Relaxed point defects in Nd3InSe6 (P21212)

Each is one defect in a periodic cell, named by the atoms that it adds and removes. Nearby atoms may have rearranged, and its site needn't be the most stable one. Unless it was free, the lattice is the bulk crystal's, which may come from another functional.

In in place of one Nd atom (In13Nd35Se72, charge -1, atomic moments summing to 0.7 μB), relaxed in r2SCAN:
120
Lattice="0 0 12.4576 14.3919 0 0 0 17.6411 0" pbc="T T T"
Se 4.468 0.333 1.032
Se 9.796 3.787 1.035
Nd 0.571 3.987 1.019
Se 5.663 4.267 1.031
Nd 11.674 6.277 1.023
In 3.991 6.569 1.022
Se 8.777 6.805 1.035
Se 0.185 7.011 1.026
In 7.154 8.807 1.001
Se 14.049 10.641 1.026
Nd 10.773 10.69 1.024
Se 5.598 10.845 1.033
Nd 2.689 11.308 1.029
Se 8.81 13.281 1.033
Nd 13.83 13.702 1.019
Se 4.574 13.829 1.035
Se 9.919 17.302 1.032
In 7.195 17.638 1.026
Se 13.007 1.53 1.056
Se 1.382 16.137 1.061
Se 7.513 1.806 3.112
Nd 10.807 1.879 3.117
Se 1.572 2.025 3.091
Nd 4.475 2.539 3.13
Se 12.759 4.457 3.107
Nd 7.789 4.887 3.133
Se 2.631 5.002 3.074
Se 5.865 7.34 3.135
Se 11.658 8.503 3.12
In 0.021 8.816 3.091
Se 8.561 10.32 3.105
Se 11.773 12.631 3.098
Nd 6.62 12.753 3.111
Se 1.616 13.194 3.094
Nd 9.903 15.084 3.11
Se 12.801 15.64 3.088
Nd 3.581 15.751 3.12
Se 6.878 15.824 3.103
Se 2.7 9.217 3.163
In -0.001 0.007 3.377
Nd 3.588 6.969 5.136
Se 4.468 0.335 5.194
Se 13.005 1.52 5.213
Se 9.807 3.796 5.191
Nd 0.568 3.951 5.171
Se 5.576 4.366 5.184
Nd 11.695 6.277 5.176
Se 8.808 6.807 5.212
Se 0.309 7.01 5.183
In 7.193 8.82 5.156
Se 14.037 10.642 5.181
Nd 10.78 10.7 5.172
Se 5.597 10.848 5.194
Nd 2.69 11.379 5.179
Se 8.813 13.281 5.184
Nd 13.82 13.703 5.17
Se 4.585 13.852 5.19
Se 1.38 16.134 5.212
Se 9.921 17.3 5.188
In 7.196 17.639 5.177
Se 1.581 2.02 7.247
Se 2.611 5.038 7.247
Se 12.802 15.639 7.243
Se 7.506 1.808 7.257
Nd 10.802 1.879 7.269
Nd 4.478 2.571 7.262
Se 12.769 4.461 7.254
Nd 7.759 4.885 7.262
Se 5.807 7.328 7.254
Se 11.664 8.489 7.255
In 14.387 8.843 7.256
Se 2.712 9.161 7.251
Se 8.558 10.315 7.254
Se 11.769 12.635 7.253
Nd 6.623 12.763 7.263
Se 1.598 13.2 7.253
Nd 9.904 15.083 7.264
Nd 3.577 15.758 7.274
Se 6.88 15.835 7.257
In -0.001 0.005 7.536
Se 4.467 0.334 9.329
Se 9.808 3.796 9.335
Nd 0.57 3.948 9.327
Se 5.575 4.365 9.337
Nd 11.695 6.278 9.329
Se 8.808 6.806 9.311
Se 0.31 7.007 9.325
In 7.192 8.819 9.299
Se 14.038 10.643 9.33
Nd 10.78 10.698 9.333
Se 5.598 10.847 9.328
Nd 2.69 11.376 9.332
Se 8.814 13.28 9.339
Nd 13.818 13.704 9.325
Se 4.583 13.851 9.337
Se 9.921 17.3 9.335
In 7.196 17.638 9.331
Se 13.003 1.521 9.358
Nd 3.587 6.967 9.368
Se 1.379 16.134 9.368
Se 2.701 9.215 11.347
Se 7.512 1.803 11.404
Nd 10.805 1.88 11.423
Se 1.572 2.024 11.405
Nd 4.475 2.539 11.391
Se 12.758 4.457 11.398
Nd 7.791 4.885 11.39
Se 2.631 4.998 11.417
Se 5.868 7.338 11.371
Se 11.658 8.502 11.391
In 0.023 8.811 11.421
Se 8.559 10.317 11.405
Se 11.774 12.63 11.408
Nd 6.619 12.753 11.415
Se 1.614 13.191 11.409
Nd 9.903 15.083 11.416
Se 12.8 15.639 11.399
Nd 3.581 15.75 11.431
Se 6.878 15.825 11.412
In -0.001 0.005 11.684
